Relaxed point defects in Ga2Ge2S5 (Pna21)

Each is one defect in a periodic cell, named by the atoms that it adds and removes. Nearby atoms may have rearranged, and its site needn't be the most stable one. Unless it was free, the lattice is the bulk crystal's, which may come from another functional.

One S vacancy (Ga16Ge16S39, charge +2), loosely relaxed in r2SCAN:
71
Lattice="0 6.238 10.7926 0 6.238 -10.7926 -12.2308 6.238 0" pbc="T T T"
Ga -9.458 10.27 -9.06
Ge -5.8 9.059 -7.684
S -8.222 9.235 -7.422
S -2.134 6.315 -7.287
Ge -11.881 12.404 -7.064
S -2.832 9.288 -5.698
S -9.045 12.485 -5.712
Ga -2.371 5.126 -5.355
Ga -8.349 10.386 -5.425
Ge -11.853 8.983 -4.967
Ge -11.832 15.333 -4.961
Ge -5.726 6.504 -4.925
S -0.101 5.208 -4.757
S -6.178 10.338 -4.668
S -9.689 9.346 -3.852
S -3.572 6.223 -3.743
Ga -8.891 7.204 -3.704
Ga -2.819 8.396 -3.655
Ga -8.903 13.451 -3.694
S -6.76 13.459 -2.859
S -0.619 2.099 -2.828
S -6.771 7.242 -2.811
S -0.63 8.438 -2.841
Ge -0.276 6.115 -2.363
Ge -6.436 9.632 -2.336
S -3.976 3.194 -2
S -4.021 9.474 -2.002
S -10.123 12.382 -2.038
S -9.421 15.634 -0.31
S -3.362 6.171 -0.242
Ga -9.598 7.217 -0.183
S -9.853 9.372 -0.235
S -2.998 12.485 -0.18
Ga -3.77 2.086 0.017
Ga -3.941 8.316 -0.012
Ga -9.995 13.517 -0.032
Ge -0.412 4.25 0.431
Ge -6.393 12.204 0.403
Ge -6.359 5.91 0.456
Ge -0.455 9.597 0.472
S -6.123 8.335 0.73
S -12.21 13.372 0.708
S -5.961 14.586 0.748
S -2.373 3.215 1.509
S -8.623 12.454 1.479
S -8.7 6.217 1.578
S -2.607 9.309 1.591
Ga -3.337 5.29 1.825
Ga -9.436 10.341 1.792
Ga -3.274 11.508 1.806
S -5.477 5.212 2.628
S -11.614 10.477 2.59
S -5.46 11.474 2.554
S -11.601 16.456 2.606
Ge -5.817 9.097 3.07
Ge -11.957 12.832 3.158
S -2.145 6.384 3.446
S -8.255 9.236 3.388
S -2.893 9.243 5.125
S -8.967 12.522 5.064
Ga -2.239 5.163 5.399
Ga -8.321 10.423 5.38
Ge -5.681 6.488 5.846
S -0.024 5.264 6.084
S -6.155 10.352 6.135
S -9.659 9.37 6.941
S -3.538 6.174 7.012
Ga -2.801 8.347 7.161
Ge -0.325 5.961 8.405
Ge -6.402 9.591 8.478
S -10.084 12.313 8.746

One S vacancy (Ga16Ge16S39, charge -2), loosely relaxed in r2SCAN:
71
Lattice="0 6.238 10.7926 0 6.238 -10.7926 -12.2308 6.238 0" pbc="T T T"
Ga -9.483 10.337 -9.088
Ge -5.853 9.139 -7.677
Ge -11.945 12.725 -7.712
S -2.124 6.305 -7.396
S -8.271 9.331 -7.403
S -2.841 9.277 -5.624
S -8.73 12.639 -5.615
Ga -2.199 5.16 -5.366
Ga -8.358 10.463 -5.365
Ge -5.876 6.445 -4.985
Ge -11.885 9.078 -4.959
S -0.004 5.225 -4.683
S -6.173 10.396 -4.649
S -3.538 6.166 -3.833
S -9.682 9.411 -3.825
Ga -8.887 7.273 -3.64
Ga -2.671 8.283 -3.637
Ga -9.212 13.73 -3.527
S -0.608 2.15 -2.827
S -6.728 7.291 -2.816
S -0.604 8.246 -2.726
S -6.923 13.592 -2.738
Ge -0.356 5.952 -2.281
Ge -6.342 9.646 -2.311
S -3.95 9.409 -2.014
S -10.151 12.289 -1.929
S -9.418 9.387 -0.327
S -3.313 12.412 -0.281
S -9.456 15.614 -0.321
S -3.323 6.148 -0.249
Ga -3.923 2.057 -0.01
Ga -10.033 7.273 -0.038
Ga -3.913 8.283 -0.018
Ga -10.077 13.493 -0.001
Ge -0.386 3.373 0.42
Ge -6.462 5.966 0.441
Ge -0.421 9.566 0.383
Ge -6.517 12.238 0.441
S -12.2 7.223 0.727
S -6.089 8.356 0.721
S -0.001 7.21 0.791
S -6.093 14.62 0.771
S -8.703 6.241 1.531
S -2.587 3.086 1.561
S -2.599 9.32 1.561
S -8.713 12.489 1.562
Ga -9.444 10.309 1.71
Ga -3.33 11.492 1.749
Ga -3.313 5.255 1.798
S -11.602 10.337 2.536
S -11.628 16.607 2.524
S -5.488 5.26 2.6
S -5.493 11.49 2.56
Ge -5.859 9.131 3.073
Ge -11.934 12.693 3.138
S -8.209 9.325 3.335
S -2.095 6.278 3.447
S -2.813 9.284 5.112
S -8.722 12.654 5.104
Ga -2.121 5.108 5.489
Ga -8.644 10.393 5.486
Ge -6.053 6.598 5.898
Ge -10.675 8.962 5.872
S -6.302 10.318 6.143
S -12.158 11.489 6.117
S -3.511 6.201 6.965
Ga -2.772 8.319 7.134
Ge -0.295 5.966 8.334
Ge -6.419 9.674 8.473
S -10.09 12.364 8.742
S -3.997 9.413 8.771

One S vacancy (Ga16Ge16S39, charge +1, atomic moments summing to 0.5 μB), relaxed in r2SCAN:
71
Lattice="0 6.238 10.7926 0 6.238 -10.7926 -12.2308 6.238 0" pbc="T T T"
Ga -9.471 10.375 -9.023
Ge -5.804 9.094 -7.72
S -8.222 9.306 -7.416
S -2.138 6.299 -7.31
Ge -11.887 12.412 -7.052
S -2.832 9.256 -5.691
S -9.036 12.531 -5.686
Ga -2.359 5.121 -5.367
Ga -8.344 10.426 -5.406
Ge -11.838 9 -5.006
Ge -5.749 6.541 -4.905
Ge -11.821 15.313 -4.934
S -0.108 5.204 -4.744
S -6.177 10.354 -4.657
S -3.572 6.217 -3.76
S -9.702 9.391 -3.849
Ga -8.89 13.491 -3.666
Ga -8.919 7.244 -3.606
Ga -2.812 8.384 -3.637
S -0.633 2.088 -2.883
S -6.732 13.485 -2.872
S -6.771 7.267 -2.777
S -0.633 8.445 -2.798
Ge -6.42 9.645 -2.296
Ge -0.253 6.143 -2.193
S -4.007 9.461 -1.989
S -10.075 12.447 -1.985
S -3.289 6.174 -0.336
S -9.341 9.5 -0.302
S -9.379 15.728 -0.274
S -3.033 12.42 -0.228
Ga -3.818 2.01 -0.012
Ga -10.085 7.436 0.001
Ga -3.923 8.276 -0.003
Ga -9.952 13.609 0.006
Ge -0.188 3.036 0.499
Ge -6.592 5.997 0.459
Ge -0.423 9.651 0.472
Ge -6.468 12.2 0.453
S -12.185 13.474 0.639
S -6.001 14.568 0.72
S -6.094 8.364 0.755
S -2.473 3.087 1.505
S -8.82 6.341 1.594
S -2.581 9.296 1.581
S -8.635 12.557 1.583
Ga -3.31 5.228 1.681
Ga -9.385 10.403 1.747
Ga -3.275 11.482 1.783
S -5.463 5.204 2.529
S -11.586 10.34 2.454
S -5.449 11.486 2.567
S -11.597 16.469 2.649
Ge -11.992 12.721 2.989
Ge -5.818 9.116 3.096
S -2.143 6.309 3.352
S -8.24 9.313 3.406
S -2.899 9.24 5.095
S -8.976 12.582 5.146
Ga -2.225 5.136 5.345
Ga -8.327 10.475 5.402
Ge -5.692 6.486 5.816
S -0.019 5.238 6.044
S -6.156 10.388 6.146
S -3.533 6.16 6.95
S -9.654 9.411 6.968
Ga -2.807 8.333 7.122
Ge -0.332 5.956 8.375
Ge -6.383 9.608 8.485
S -3.968 9.401 8.778
S -10.175 12.439 8.843

One S vacancy (Ga16Ge16S39, charge -1, atomic moments summing to 0.6 μB), loosely relaxed in r2SCAN:
71
Lattice="0 6.238 10.7926 0 6.238 -10.7926 -12.2308 6.238 0" pbc="T T T"
Ga -9.468 10.35 -9.073
Ge -5.858 9.132 -7.667
Ge -11.964 12.734 -7.732
S -2.135 6.3 -7.395
S -8.279 9.327 -7.378
S -2.844 9.284 -5.681
S -8.781 12.646 -5.664
Ga -2.204 5.144 -5.377
Ga -8.356 10.483 -5.35
Ge -5.86 6.438 -4.983
Ge -11.849 9.057 -4.974
Ge -11.111 15.215 -4.911
S -0.003 5.2 -4.691
S -6.165 10.4 -4.646
S -3.527 6.183 -3.842
S -9.673 9.403 -3.817
Ga -2.68 8.31 -3.693
Ga -9.13 13.797 -3.664
Ga -8.883 7.261 -3.622
S -0.5 8.298 -2.928
S -0.592 2.11 -2.849
S -6.716 7.286 -2.823
S -6.908 13.609 -2.787
Ge -0.264 5.987 -2.339
Ge -6.302 9.639 -2.312
S -3.896 9.398 -2.012
S -10.101 12.396 -2.014
S -9.413 9.42 -0.299
S -3.318 12.39 -0.268
S -9.424 15.642 -0.31
S -3.313 6.135 -0.25
Ga -3.914 2.037 0.012
Ga -10.026 7.302 -0.013
Ga -3.9 8.266 -0.001
Ga -10.05 13.523 -0.018
Ge -0.411 3.387 0.434
Ge -0.424 9.603 0.421
Ge -6.474 5.971 0.454
Ge -6.528 12.223 0.454
S -12.209 7.233 0.72
S -6.082 8.361 0.739
S -12.22 13.467 0.746
S -6.088 14.603 0.777
S -2.588 3.078 1.584
S -8.701 6.262 1.556
S -2.594 9.315 1.579
S -8.727 12.501 1.57
Ga -9.462 10.326 1.744
Ga -3.323 5.247 1.8
Ga -3.355 11.475 1.765
S -11.628 10.347 2.549
S -11.628 16.606 2.532
S -5.493 5.255 2.607
S -5.518 11.47 2.581
Ge -5.894 9.116 3.108
Ge -11.938 12.713 3.091
S -2.097 6.298 3.439
S -8.279 9.306 3.401
S -2.836 9.275 5.118
S -8.829 12.545 5.157
Ga -2.13 5.11 5.452
Ga -8.623 10.303 5.57
Ge -5.936 6.585 5.878
S -12.149 11.411 6.134
S -6.296 10.312 6.183
S -3.511 6.188 6.957
Ga -2.765 8.314 7.138
Ge -0.266 5.959 8.393
Ge -6.376 9.667 8.521
S -3.96 9.402 8.791
S -10.074 12.371 8.78

One S vacancy (Ga16Ge16S39, charge -3, atomic moments summing to 0.5 μB), loosely relaxed in r2SCAN:
71
Lattice="0 6.238 10.7926 0 6.238 -10.7926 -12.2308 6.238 0" pbc="T T T"
Ga -9.51 10.335 -9.028
Ge -5.873 9.081 -7.739
Ge -11.981 12.715 -7.71
S -2.168 6.285 -7.406
S -8.269 9.283 -7.411
S -8.913 12.543 -5.668
S -2.759 9.306 -5.649
Ga -2.194 5.14 -5.376
Ga -8.337 10.444 -5.388
Ge -5.737 6.464 -5.002
Ge -11.918 9.057 -4.921
S -0.018 5.225 -4.682
S -6.13 10.331 -4.696
S -3.517 6.199 -3.855
S -9.636 9.388 -3.83
Ga -8.859 7.247 -3.693
Ga -2.642 8.319 -3.65
Ga -9.001 13.544 -3.609
S -6.707 7.209 -2.833
S -6.731 13.359 -2.796
S -0.615 2.197 -2.75
S -0.607 8.229 -2.745
Ge -6.375 9.583 -2.375
Ge -0.363 5.958 -2.285
S -3.991 9.401 -2.041
S -10.145 12.258 -1.95
S -3.377 6.144 -0.3
S -9.47 9.436 -0.273
S -3.357 12.397 -0.291
S -9.507 15.631 -0.26
Ga -10.062 7.314 -0.025
Ga -3.955 8.276 -0.038
Ga -10.1 13.48 -0.038
Ge -0.416 9.568 0.349
Ge -0.416 3.373 0.446
Ge -6.527 5.955 0.405
Ge -6.555 12.221 0.428
S -0.003 0.976 0.731
S -0.032 7.217 0.742
S -6.132 8.335 0.706
S -6.133 14.598 0.714
S -2.643 3.064 1.546
S -8.74 6.246 1.534
S -2.625 9.314 1.526
S -8.752 12.504 1.567
Ga -3.371 5.226 1.735
Ga -3.375 11.473 1.734
Ga -9.5 10.341 1.768
S -5.541 5.21 2.54
S -5.539 11.462 2.549
S -11.656 10.336 2.607
S -11.669 16.605 2.555
Ge -5.924 9.108 3.092
Ge -12.004 12.712 3.147
S -2.184 6.292 3.378
S -8.283 9.273 3.36
S -2.725 9.234 5.148
S -8.721 12.633 5.051
Ga -2.118 5.173 5.444
Ga -8.435 10.395 5.492
Ge -5.736 6.516 5.903
S -6.077 10.334 5.989
S -12.199 11.795 5.963
S -3.504 6.221 6.975
Ga -2.804 8.404 7.247
Ge -9.844 9.585 7.292
Ge -6.976 9.554 8.134
Ge -0.262 5.991 8.234
S -4.075 9.464 8.774
S -10.087 12.446 8.755
Ga -3.954 8.307 10.693

One Ga vacancy (Ga15Ge16S40, charge -3), loosely relaxed in r2SCAN:
71
Lattice="0 6.238 10.7926 0 6.238 -10.7926 -12.2308 6.238 0" pbc="T T T"
Ga -9.454 10.327 -9.04
Ge -5.788 9.093 -7.85
Ge -11.945 12.746 -7.785
S -2.12 6.298 -7.404
S -8.243 9.249 -7.413
S -8.897 12.523 -5.686
S -2.813 9.285 -5.63
Ga -2.177 5.182 -5.383
Ga -8.32 10.393 -5.417
Ge -11.869 15.396 -5.133
Ge -5.745 6.517 -4.967
Ge -11.852 9.104 -4.939
S -0.019 5.237 -4.61
S -6.154 10.359 -4.628
S -3.52 6.222 -3.831
S -9.634 9.374 -3.823
Ga -8.919 13.496 -3.671
Ga -8.89 7.205 -3.65
Ga -2.757 8.37 -3.593
S -6.745 13.521 -2.859
S -0.61 2.096 -2.8
S -6.732 7.246 -2.809
S -0.602 8.353 -2.827
Ge -6.419 9.606 -2.276
Ge -0.269 6.034 -2.217
S -3.989 3.205 -1.991
S -4.008 9.43 -1.966
S -10.084 12.434 -2.006
S -3.313 6.173 -0.25
S -3.288 12.443 -0.288
S -9.495 15.686 -0.299
S -9.634 9.406 -0.166
Ga -10.019 7.28 -0.027
Ga -3.933 2.075 0.062
Ga -3.952 8.271 0.055
Ga -9.947 13.524 0.08
Ge -6.519 5.957 0.468
Ge -0.374 9.547 0.466
Ge -6.742 12.191 0.528
Ge -11.858 9.774 0.557
S -12.198 7.254 0.734
S -6.136 8.345 0.741
S -12.168 13.41 0.738
S -6.153 14.663 0.654
S -2.704 3.069 1.633
S -8.701 6.245 1.568
S -2.609 9.347 1.578
S -8.765 12.424 1.587
Ga -3.396 11.514 1.727
Ga -3.351 5.194 1.775
S -5.546 5.264 2.586
S -5.515 11.519 2.578
S -11.614 16.581 2.595
S -11.602 10.265 2.896
Ge -11.894 12.542 3.143
Ge -5.912 9.098 3.163
S -8.172 9.299 3.347
S -2.197 6.349 3.404
S -2.771 9.291 5.142
S -8.845 12.531 5.119
Ga -8.265 10.359 5.285
Ga -2.25 5.191 5.366
Ge -5.76 6.51 5.816
S -0.06 5.281 6.116
S -6.102 10.392 6.157
S -9.663 9.4 6.866
S -3.551 6.222 6.966
Ga -2.776 8.374 7.178
Ge -0.271 5.967 8.491
Ge -6.383 9.646 8.473
S -10.09 12.333 8.756

One Ga vacancy (Ga15Ge16S40, charge -2, atomic moments summing to 0.6 μB), loosely relaxed in r2SCAN:
71
Lattice="0 6.238 10.7926 0 6.238 -10.7926 -12.2308 6.238 0" pbc="T T T"
Ga -9.46 10.335 -9.059
Ge -5.812 9.086 -7.82
Ge -11.946 12.691 -7.685
S -2.123 6.297 -7.392
S -8.242 9.27 -7.424
S -2.801 9.281 -5.652
S -8.901 12.533 -5.695
Ga -2.198 5.18 -5.375
Ga -8.318 10.408 -5.416
Ge -5.742 6.51 -4.972
Ge -11.855 15.335 -4.975
Ge -11.844 9.093 -4.929
S -6.142 10.355 -4.659
S -0.019 5.242 -4.635
S -3.529 6.221 -3.818
S -9.625 9.378 -3.821
Ga -8.873 7.212 -3.661
Ga -8.901 13.479 -3.667
Ga -2.792 8.377 -3.609
S -6.731 13.507 -2.86
S -0.61 2.111 -2.791
S -6.725 7.254 -2.816
S -0.632 8.356 -2.79
Ge -0.253 6.004 -2.272
Ge -6.415 9.626 -2.324
S -3.986 3.212 -2.009
S -4.017 9.464 -1.981
S -10.085 12.421 -2.011
S -3.343 6.206 -0.28
S -3.255 12.445 -0.281
S -9.499 15.681 -0.304
S -9.814 9.434 -0.162
Ga -3.89 2.083 0.034
Ga -10.034 7.234 -0.037
Ga -3.982 8.303 0.034
Ga -9.938 13.515 0.072
Ge -6.493 5.965 0.446
Ge -0.408 9.542 0.457
Ge -6.716 12.215 0.524
S -6.167 8.361 0.733
S -12.17 13.401 0.742
S -6.095 14.681 0.668
S -12.202 7.202 0.784
Ge -11.867 9.569 0.808
S -2.541 3.144 1.493
S -8.699 6.262 1.558
S -2.628 9.345 1.574
S -8.751 12.42 1.574
Ga -3.322 5.23 1.742
Ga -3.402 11.514 1.731
S -5.511 5.244 2.564
S -5.522 11.517 2.573
S -11.627 16.568 2.586
S -11.617 10.311 2.92
Ge -11.926 12.65 3.111
Ge -5.938 9.101 3.158
S -2.179 6.364 3.396
S -8.201 9.302 3.352
S -2.764 9.288 5.136
S -8.868 12.532 5.115
Ga -8.28 10.364 5.292
Ga -2.238 5.185 5.36
Ge -5.748 6.515 5.809
S -0.048 5.248 6.127
S -6.11 10.386 6.147
S -9.641 9.392 6.916
S -3.539 6.218 6.956
Ga -2.777 8.373 7.17
Ge -0.271 5.979 8.465
Ge -6.382 9.639 8.465
S -10.085 12.339 8.75

One Ge vacancy (Ga16Ge15S40, charge -2), loosely relaxed in r2SCAN:
71
Lattice="0 6.238 10.7926 0 6.238 -10.7926 -12.2308 6.238 0" pbc="T T T"
Ga -9.493 10.34 -9.016
Ge -5.865 9.109 -7.703
Ge -11.96 12.71 -7.692
S -2.153 6.298 -7.389
S -8.269 9.292 -7.367
S -8.926 12.565 -5.652
S -2.803 9.325 -5.601
Ga -2.179 5.146 -5.376
Ga -8.328 10.459 -5.36
Ge -5.655 6.493 -4.948
Ge -11.9 9.078 -4.894
S -0.017 5.247 -4.665
S -6.126 10.344 -4.67
S -3.495 6.207 -3.821
S -9.631 9.367 -3.817
Ga -8.863 7.213 -3.658
Ga -2.634 8.352 -3.604
Ga -8.895 13.534 -3.629
S -6.698 7.22 -2.834
S -6.697 13.429 -2.804
S -0.617 2.212 -2.728
S -0.595 8.281 -2.703
Ge -0.309 6.012 -2.26
Ge -6.378 9.597 -2.344
S -3.996 9.416 -2.009
S -10.074 12.397 -1.991
S -3.343 6.148 -0.282
S -9.451 9.439 -0.252
S -3.322 12.407 -0.276
S -9.434 15.664 -0.255
Ga -3.934 2.053 -0.005
Ga -10.067 7.313 -0.019
Ga -3.934 8.275 -0.018
Ga -10.037 13.535 -0.003
Ge -0.388 9.55 0.323
Ge -6.539 5.945 0.438
Ge -6.534 12.194 0.446
Ge -0.385 3.392 0.48
S -12.225 7.235 0.749
S -6.119 8.332 0.727
S -12.2 13.45 0.751
S -6.114 14.58 0.752
S -2.59 9.311 1.529
S -2.615 3.086 1.579
S -8.738 6.262 1.555
S -8.713 12.495 1.583
Ga -3.336 11.468 1.746
Ga -3.351 5.248 1.76
Ga -9.487 10.34 1.795
S -11.65 16.606 2.549
S -5.525 5.231 2.566
S -11.627 10.352 2.64
S -5.505 11.447 2.557
Ge -5.866 9.087 3.068
Ge -11.979 12.723 3.196
S -2.169 6.306 3.406
S -8.253 9.264 3.41
S -2.774 9.255 5.145
S -8.848 12.527 5.109
Ga -2.108 5.175 5.452
Ga -8.307 10.384 5.456
Ge -5.667 6.508 5.891
S -12.202 11.809 5.989
S -6.06 10.338 6.07
S -3.503 6.221 7.011
S -9.493 9.436 7.072
Ga -2.765 8.387 7.211
Ge -0.29 6 8.261
Ge -6.512 9.595 8.369
S -4.035 9.443 8.802
S -10.113 12.418 8.765

One Ge vacancy (Ga16Ge15S40, charge -1, atomic moments summing to 0.7 μB), loosely relaxed in r2SCAN:
71
Lattice="0 6.238 10.7926 0 6.238 -10.7926 -12.2308 6.238 0" pbc="T T T"
Ga -9.492 10.34 -9.005
Ge -5.873 9.094 -7.71
Ge -11.982 12.709 -7.716
S -2.157 6.299 -7.383
S -8.277 9.286 -7.36
S -2.779 9.323 -5.605
S -8.939 12.565 -5.644
Ga -2.187 5.164 -5.359
Ga -8.317 10.464 -5.36
Ge -5.662 6.5 -4.95
Ge -11.869 9.111 -4.913
S -6.117 10.344 -4.673
S -0.027 5.252 -4.592
S -3.504 6.217 -3.813
S -9.624 9.382 -3.807
Ga -8.851 7.232 -3.676
Ga -2.646 8.359 -3.597
Ga -8.876 13.542 -3.628
S -6.704 7.228 -2.833
S -6.686 13.427 -2.803
S -0.609 2.223 -2.747
S -0.586 8.317 -2.713
Ge -6.378 9.609 -2.343
Ge -0.264 6.09 -2.226
S -4.022 3.21 -1.99
S -3.992 9.425 -2.006
S -10.063 12.409 -1.976
S -3.339 6.149 -0.294
S -9.463 9.443 -0.252
S -3.325 12.39 -0.277
S -9.46 15.661 -0.244
Ga -3.938 2.038 -0.015
Ga -10.059 7.318 0.004
Ga -3.938 8.273 -0.019
Ga -10.009 13.524 0.026
Ge -6.542 5.945 0.43
Ge -0.399 9.547 0.356
Ge -6.52 12.184 0.449
Ge -0.404 3.381 0.469
S -0.011 0.973 0.716
S -6.123 8.333 0.723
S -6.117 14.573 0.743
S -12.195 13.411 0.784
S -2.595 9.3 1.54
S -2.618 3.072 1.572
S -8.739 6.262 1.565
S -8.707 12.484 1.607
Ga -3.383 5.227 1.734
Ga -9.48 10.329 1.802
Ga -3.344 11.461 1.753
S -5.539 5.22 2.56
S -11.646 10.3 2.638
S -5.507 11.44 2.565
S -11.661 16.605 2.555
Ge -5.866 9.075 3.065
Ge -12.045 12.627 3.154
S -2.195 6.296 3.39
S -8.259 9.25 3.417
S -2.745 9.266 5.135
S -8.876 12.521 5.109
Ga -2.143 5.184 5.444
Ga -8.297 10.386 5.455
Ge -5.679 6.506 5.883
S -12.187 11.777 5.964
S -6.053 10.344 6.068
S -3.495 6.224 7.011
S -9.466 9.448 7.095
Ga -2.788 8.398 7.196
Ge -0.182 6.117 8.186
Ge -6.518 9.599 8.363
S -10.094 12.421 8.772

One interstitial S atom (Ga16Ge16S41, charge -2), loosely relaxed in r2SCAN:
73
Lattice="0 6.238 10.7926 0 6.238 -10.7926 -12.2308 6.238 0" pbc="T T T"
Ga -9.433 10.395 -8.854
Ge -5.782 9.141 -7.759
S -11.363 10.796 -7.76
S -2.088 6.326 -7.611
Ge -11.948 13.124 -7.633
S -8.176 9.247 -7.333
S -2.79 9.327 -5.7
S -8.893 12.535 -5.669
Ga -2.216 5.229 -5.566
Ga -8.291 10.422 -5.352
Ge -5.883 6.482 -5.107
Ge -11.871 9.178 -5.037
Ge -11.862 15.345 -4.953
S -0.052 5.333 -4.747
S -6.122 10.383 -4.613
S -3.575 6.243 -4.013
S -9.678 9.382 -3.844
Ga -2.792 8.365 -3.678
Ga -8.949 7.213 -3.605
Ga -8.885 13.468 -3.643
S -0.637 2.341 -2.876
S -0.64 8.305 -2.863
S -6.781 7.266 -2.832
S -6.726 13.522 -2.826
Ge -0.325 5.939 -2.412
Ge -6.407 9.602 -2.261
S -10.107 12.347 -2.064
S -4.064 3.264 -2.014
S -3.99 9.447 -2.023
S -3.646 12.47 -0.38
S -3.387 6.208 -0.319
S -9.514 9.452 -0.216
S -0.844 10.519 -0.15
Ga -4.012 2.143 0.027
Ga -10.051 7.3 0.019
Ga -3.976 8.329 0.001
Ga -10.139 13.226 0.064
S -10.032 15.505 0.053
Ge -0.236 3.523 0.444
Ge -6.457 6.01 0.372
S -0.066 6.446 0.519
S -6.19 8.393 0.646
Ge -6.376 12.126 0.706
S -12.189 7.319 0.787
S -6.211 14.634 0.764
Ga -2.461 11.379 1.189
Ge -0.08 9.096 1.426
S -2.616 3.153 1.51
S -8.644 6.238 1.491
Ga -3.366 5.29 1.725
S -8.777 12.423 1.666
S -3.124 9.297 1.85
Ga -9.473 10.259 1.896
S -5.518 5.287 2.556
S -11.664 10.209 2.678
S -5.609 11.616 2.847
Ge -11.955 12.643 2.867
Ge -5.562 9.255 3.001
S -2.131 6.337 3.359
S -8.292 9.164 3.457
S -2.839 9.334 5.082
S -8.933 12.525 5.152
Ga -2.182 5.212 5.375
Ga -8.375 10.368 5.365
Ge -5.732 6.527 5.834
S -6.179 10.336 6.108
S -0.045 5.263 6.184
S -3.505 6.286 6.931
S -9.66 9.375 7.011
Ga -2.788 8.472 7.14
Ge -6.449 9.669 8.429
Ge -0.398 6.141 8.508
S -10.19 12.388 8.822

One interstitial S atom (Ga16Ge16S41, charge -1, atomic moments summing to 0.7 μB), loosely relaxed in r2SCAN:
73
Lattice="0 6.238 10.7926 0 6.238 -10.7926 -12.2308 6.238 0" pbc="T T T"
Ga -9.41 10.424 -8.839
S -11.447 10.653 -7.839
Ge -5.792 9.134 -7.738
S -2.085 6.304 -7.615
Ge -11.964 13.035 -7.643
S -8.193 9.246 -7.331
S -2.793 9.298 -5.696
S -8.904 12.532 -5.658
Ga -2.217 5.203 -5.555
Ga -8.298 10.422 -5.336
Ge -5.851 6.479 -5.075
Ge -11.867 9.155 -4.97
Ge -11.836 15.312 -4.942
S -0.039 5.325 -4.755
S -6.125 10.368 -4.617
S -3.554 6.22 -3.99
S -9.663 9.375 -3.813
Ga -2.794 8.352 -3.672
Ga -8.917 7.211 -3.598
Ga -8.868 13.463 -3.631
S -0.627 8.297 -2.86
S -0.642 2.367 -2.826
S -6.757 7.237 -2.816
S -6.719 13.503 -2.804
Ge -0.322 5.933 -2.413
Ge -6.402 9.586 -2.267
S -10.111 12.336 -2.057
S -4.065 3.28 -2.015
S -3.989 9.428 -2.018
S -3.701 12.464 -0.371
S -3.411 6.177 -0.3
S -0.893 10.619 -0.3
S -9.513 9.464 -0.215
Ga -4.035 2.153 0.016
Ga -10.06 7.322 0.012
Ga -3.966 8.311 0.01
S -9.989 15.532 0.04
Ga -10.11 13.239 0.05
Ge -6.453 6.022 0.405
Ge -0.328 3.496 0.48
S -0.094 6.71 0.599
S -6.178 8.411 0.659
Ge -6.367 12.145 0.667
S -12.219 7.357 0.779
S -6.223 14.668 0.765
Ge -12.217 15.442 1.121
Ga -2.511 11.356 1.19
S -2.639 3.122 1.534
S -8.671 6.28 1.523
Ga -3.376 5.276 1.747
S -8.792 12.457 1.676
S -3.01 9.244 1.827
Ga -9.465 10.283 1.884
S -5.523 5.286 2.585
S -11.674 10.256 2.678
S -5.581 11.602 2.79
Ge -5.608 9.26 3.005
Ge -11.959 12.623 2.985
S -2.139 6.317 3.383
S -8.29 9.175 3.447
S -2.82 9.306 5.085
S -8.925 12.528 5.16
Ga -2.201 5.182 5.386
Ga -8.366 10.374 5.364
Ge -5.719 6.518 5.849
S -0.029 5.243 6.134
S -6.176 10.332 6.109
S -3.491 6.271 6.955
S -9.653 9.371 7.01
Ga -2.794 8.467 7.152
Ge -0.372 6.16 8.417
Ge -6.447 9.655 8.43
S -10.191 12.395 8.817

One interstitial Ga atom (Ga17Ge16S40, charge +3), loosely relaxed in r2SCAN:
73
Lattice="0 6.238 10.7926 0 6.238 -10.7926 -12.2308 6.238 0" pbc="T T T"
Ga -9.479 10.296 -9.028
Ge -12.039 12.644 -8.005
Ge -5.823 9.084 -7.758
S -2.031 6.4 -7.38
S -8.264 9.217 -7.421
S -2.767 9.272 -5.676
S -8.804 12.502 -5.513
Ga -2.131 5.173 -5.351
Ga -8.254 10.263 -5.407
Ge -5.699 6.498 -4.966
Ge -11.784 9.079 -4.947
Ge -11.909 15.32 -4.929
S -6.096 10.35 -4.689
S -12.175 11.507 -4.679
S -3.501 6.207 -3.83
S -9.602 9.384 -3.801
Ga -8.843 7.213 -3.615
Ga -2.776 8.371 -3.629
Ga -8.86 13.578 -3.445
S -0.573 2.1 -2.848
S -6.677 7.234 -2.816
S -0.611 8.361 -2.804
S -6.681 13.489 -2.786
Ge -0.26 5.982 -2.349
Ge -6.381 9.62 -2.339
S -3.948 3.229 -2.006
S -3.963 9.494 -2.015
S -10.081 12.372 -1.959
S -9.428 9.434 -0.319
S -3.327 12.407 -0.275
S -9.469 15.679 -0.275
S -3.575 6.182 -0.21
Ga -10.092 7.345 -0.086
Ga -3.946 2.053 -0.019
Ga -3.917 8.412 0.003
Ga -10.047 13.548 0.038
Ge -6.132 6.003 0.318
Ge -0.532 3.439 0.419
Ge -0.414 9.609 0.383
Ge -6.498 12.185 0.464
S -0.062 0.966 0.642
S -0.021 7.248 0.737
S -6.095 8.425 0.742
S -6.127 14.588 0.714
S -2.639 3.095 1.587
S -8.787 6.27 1.563
S -2.572 9.346 1.596
S -8.726 12.494 1.605
Ga -9.601 10.401 1.668
Ga -3.326 11.511 1.756
Ga -3.365 5.251 1.86
S -11.727 10.369 2.52
S -5.537 5.239 2.586
S -5.475 11.45 2.636
S -11.65 16.618 2.598
Ge -5.756 9.058 3.07
Ge -11.999 12.75 3.098
S -2.172 6.38 3.433
S -8.469 9.254 3.419
Ga -9.719 7.246 3.471
S -2.789 9.318 5.096
S -8.929 12.553 5.129
Ga -2.218 5.166 5.406
Ga -8.367 10.453 5.524
Ge -5.641 6.523 5.87
S -0.011 5.238 6.08
S -6.152 10.318 6.08
S -3.497 6.222 7.005
S -9.695 9.41 7.044
Ga -2.74 8.394 7.136
Ge -0.275 5.951 8.409
Ge -6.347 9.645 8.446
S -10.077 12.361 8.789
